Relaxed crystal structures

Sr2GdRuO6 (I4/m), relaxed in r2SCAN:
{"group": "I4/m", "cell": {"a": 5.775, "c": 8.361}, "sites": [["Sr", "4d", 0, 0.5, 0.25], ["Gd", "2a", 0, 0, 0], ["Ru", "2b", 0, 0, 0.5], ["O", "4e", 0, 0, 0.2665], ["O", "8h", 0.2091, 0.328, 0]]}
